Relaxed structures from a DFT study of C at the Σ11 (113)[1-10] symmetric tilt grain boundary in fcc Cu

They can include metastable forms and reference structures, such as a clean host or a free molecule. Learned potentials proposed many of the starting structures, and made any amorphous part.

A slab (CCu176), relaxed in r2SCAN with the first 24 atoms held:
177
Lattice="5.0567 -8.3857 0 5.0567 8.3857 0 0 0 35.59" pbc="T T F"
Cu 3.157 -3.975 16.061
Cu 5.686 -3.975 16.061
Cu 1.893 0.218 16.061
Cu 4.422 0.218 16.061
Cu 6.95 0.218 16.061
Cu 9.479 0.218 16.061
Cu 3.157 4.411 16.061
Cu 5.686 4.411 16.061
Cu 5.686 -6.247 17.254
Cu 1.893 -2.054 17.254
Cu 4.422 -2.054 17.254
Cu 6.95 -2.054 17.254
Cu 3.158 2.139 17.254
Cu 5.686 2.139 17.254
Cu 8.214 2.139 17.254
Cu 4.422 6.332 17.254
Cu 3.157 -3.977 18.452
Cu 5.686 -3.977 18.452
Cu 1.893 0.216 18.452
Cu 4.422 0.216 18.452
Cu 6.95 0.216 18.452
Cu 9.479 0.216 18.452
Cu 3.157 4.409 18.452
Cu 5.686 4.409 18.452
Cu 3.75 -0.922 6.135
Cu 5.98 -0.217 6.432
Cu 4.426 -4.384 6.501
Cu 6.95 -4.243 6.483
Cu 8.4 -0.179 6.484
Cu 0.804 -0.139 6.476
Cu 4.412 3.986 6.506
Cu 6.937 3.967 6.493
C 2.67 0.412 6.786
Cu 4.289 1.545 7.241
Cu 5.646 -2.427 7.379
Cu 8.242 -2.428 7.42
Cu 6.959 1.713 7.434
Cu 1.804 1.94 7.402
Cu 5.685 5.902 7.428
Cu 4.419 -6.647 7.454
Cu 3.124 -2.632 7.564
Cu 2.02 -0.567 8.515
Cu 5.665 3.562 8.531
Cu 3.143 -4.826 8.596
Cu 5.662 -4.705 8.584
Cu 4.502 -0.606 8.554
Cu 7.027 -0.571 8.562
Cu 9.572 -0.576 8.554
Cu 3.165 3.647 8.555
Cu 5.717 -7.027 9.622
Cu 6.955 -2.824 9.607
Cu 5.697 1.337 9.59
Cu 8.24 1.329 9.646
Cu 3.191 1.365 9.602
Cu 4.432 5.539 9.623
Cu 1.872 -2.865 9.654
Cu 4.424 -2.845 9.671
Cu 4.429 -5.136 10.73
Cu 6.962 -5.12 10.706
Cu 0.666 -0.934 10.7
Cu 3.179 -0.933 10.709
Cu 5.717 -0.931 10.708
Cu 8.252 -0.941 10.709
Cu 6.944 3.243 10.723
Cu 4.433 3.256 10.703
Cu 3.157 -3.226 11.798
Cu 5.699 -3.22 11.786
Cu 1.917 0.979 11.77
Cu 4.438 0.973 11.764
Cu 6.963 0.969 11.782
Cu 9.504 0.966 11.784
Cu 3.162 5.167 11.777
Cu 5.681 5.163 11.795
Cu 5.698 -5.513 12.878
Cu 1.903 -1.319 12.871
Cu 4.432 -1.32 12.869
Cu 6.962 -1.318 12.869
Cu 3.168 2.876 12.871
Cu 5.69 2.871 12.879
Cu 8.222 2.867 12.879
Cu 4.433 7.065 12.875
Cu 4.427 -3.602 13.932
Cu 6.956 -3.601 13.929
Cu 0.642 0.589 13.924
Cu 3.166 0.592 13.923
Cu 5.69 0.589 13.923
Cu 8.223 0.589 13.925
Cu 4.421 4.782 13.932
Cu 6.951 4.781 13.932
Cu 4.426 -5.893 15.049
Cu 3.161 -1.697 15.044
Cu 5.69 -1.698 15.045
Cu 8.217 -1.698 15.046
Cu 1.899 2.495 15.047
Cu 4.425 2.493 15.049
Cu 6.953 2.492 15.048
Cu 5.69 6.687 15.047
Cu 4.424 -5.894 19.462
Cu 3.161 -1.702 19.459
Cu 5.688 -1.702 19.461
Cu 8.217 -1.702 19.462
Cu 1.896 2.491 19.46
Cu 4.425 2.491 19.46
Cu 6.952 2.491 19.462
Cu 5.689 6.684 19.46
Cu 4.428 -3.606 20.587
Cu 6.957 -3.605 20.587
Cu 0.635 0.587 20.587
Cu 3.163 0.587 20.587
Cu 5.692 0.587 20.587
Cu 8.22 0.587 20.587
Cu 4.428 4.78 20.587
Cu 6.957 4.78 20.587
Cu 5.695 -5.518 21.633
Cu 1.902 -1.325 21.632
Cu 4.43 -1.325 21.633
Cu 6.959 -1.324 21.634
Cu 3.167 2.868 21.633
Cu 5.695 2.868 21.634
Cu 8.223 2.868 21.635
Cu 4.431 7.061 21.634
Cu 3.169 -3.227 22.734
Cu 5.698 -3.227 22.734
Cu 1.905 0.966 22.735
Cu 4.434 0.966 22.733
Cu 6.962 0.966 22.734
Cu 9.491 0.966 22.734
Cu 3.17 5.159 22.734
Cu 5.698 5.159 22.734
Cu 4.438 -5.135 23.797
Cu 6.967 -5.135 23.796
Cu 0.646 -0.942 23.797
Cu 3.173 -0.942 23.796
Cu 5.701 -0.942 23.797
Cu 8.231 -0.942 23.797
Cu 4.438 3.251 23.797
Cu 6.966 3.251 23.797
Cu 5.707 -7.043 24.887
Cu 1.914 -2.85 24.887
Cu 4.442 -2.85 24.886
Cu 6.971 -2.85 24.886
Cu 3.178 1.343 24.887
Cu 5.707 1.343 24.887
Cu 8.235 1.343 24.887
Cu 4.442 5.535 24.886
Cu 3.182 -4.762 25.961
Cu 5.711 -4.762 25.961
Cu 1.918 -0.569 25.962
Cu 4.446 -0.57 25.961
Cu 6.975 -0.569 25.96
Cu 9.503 -0.569 25.96
Cu 3.182 3.623 25.961
Cu 5.71 3.623 25.962
Cu 4.449 -6.686 27.033
Cu 3.185 -2.494 27.033
Cu 5.713 -2.494 27.032
Cu 8.242 -2.494 27.032
Cu 1.921 1.699 27.033
Cu 4.449 1.699 27.033
Cu 6.977 1.699 27.033
Cu 5.713 5.892 27.032
Cu 4.451 -4.375 28.156
Cu 6.98 -4.375 28.156
Cu 0.659 -0.183 28.156
Cu 3.187 -0.183 28.157
Cu 5.715 -0.183 28.155
Cu 8.244 -0.183 28.155
Cu 4.451 4.01 28.157
Cu 6.98 4.01 28.156
Cu 5.716 -6.28 29.084
Cu 1.923 -2.088 29.084
Cu 4.451 -2.088 29.084
Cu 6.979 -2.087 29.084
Cu 3.187 2.106 29.084
Cu 5.715 2.105 29.083
Cu 8.244 2.106 29.083
Cu 4.451 6.298 29.084
